Relaxed crystal structures

Sc4AsSe4 (I4/m), relaxed in r2SCAN:
{"group": "I4/m", "cell": {"a": 8.592, "c": 5.477}, "sites": [["Sc", "8h", 0.0975, 0.2881, 0], ["As", "2a", 0, 0, 0], ["Se", "8h", 0.1968, 0.5989, 0]]}

Sc4TeSe4 (I4/m), relaxed in r2SCAN:
{"group": "I4/m", "cell": {"a": 8.799, "c": 5.427}, "sites": [["Sc", "8h", 0.1068, 0.3071, 0], ["Te", "2a", 0, 0, 0], ["Se", "8h", 0.1937, 0.6027, 0]]}

Y4BiSe4 (I4/m), relaxed in r2SCAN:
{"group": "I4/m", "cell": {"a": 9.384, "c": 5.769}, "sites": [["Y", "8h", 0.1071, 0.3021, 0], ["Bi", "2a", 0, 0, 0], ["Se", "8h", 0.187, 0.6041, 0]]}

Zr4Se5 (I4/m), relaxed in r2SCAN:
{"group": "I4/m", "cell": {"a": 8.52, "c": 5.347}, "sites": [["Zr", "8h", 0.08, 0.3188, 0], ["Se", "2a", 0, 0, 0], ["Se", "8h", 0.2273, 0.6012, 0]]}

Sc4TeS4 (I4/m), relaxed in r2SCAN:
{"group": "I4/m", "cell": {"a": 8.577, "c": 5.159}, "sites": [["Sc", "8h", 0.1144, 0.3127, 0], ["Te", "2a", 0, 0, 0], ["S", "8h", 0.1841, 0.6074, 0]]}

Sc4S4Br (I4/m), relaxed in r2SCAN:
{"group": "I4/m", "cell": {"a": 8.392, "c": 5.132}, "sites": [["Sc", "8h", 0.1111, 0.3168, 0], ["Br", "2a", 0, 0, 0], ["S", "8h", 0.196, 0.6048, 0]]}

Sc4SeS4 (P-1), relaxed in r2SCAN:
{"group": "P-1", "cell": {"a": 6.43, "b": 7.402, "c": 8.252, "alpha": 102.98, "beta": 82.82, "gamma": 72.72}, "sites": [["Sc", "1a", 0, 0, 0], ["Sc", "1c", 0, 0.5, 0], ["Sc", "2i", 0.7907, 0.4028, 0.4073], ["Sc", "2i", 0.2006, 0.0998, 0.6032], ["Sc", "2i", 0.6088, 0.8052, 0.8033], ["Se", "2i", 0.6899, 0.356, 0.0995], ["S", "2i", 0.0949, 0.0526, 0.3032], ["S", "2i", 0.5014, 0.7537, 0.5033], ["S", "2i", 0.9077, 0.4539, 0.6981], ["S", "2i", 0.2968, 0.1483, 0.8995]]}

Sc4SeS4 (C2221), relaxed in r2SCAN:
{"group": "C222_1", "cell": {"a": 6.408, "b": 18.424, "c": 6.231}, "sites": [["Sc", "4b", 0, -0.0014, 0.25], ["Sc", "4b", 0, 0.2015, 0.25], ["Sc", "4b", 0, 0.6029, 0.25], ["Sc", "4b", 0, 0.802, 0.25], ["Se", "4a", 0.337, 0, 0], ["S", "8c", 0.3294, 0.2029, 0.0094], ["S", "8c", 0.3386, 0.3995, -0.0089]]}
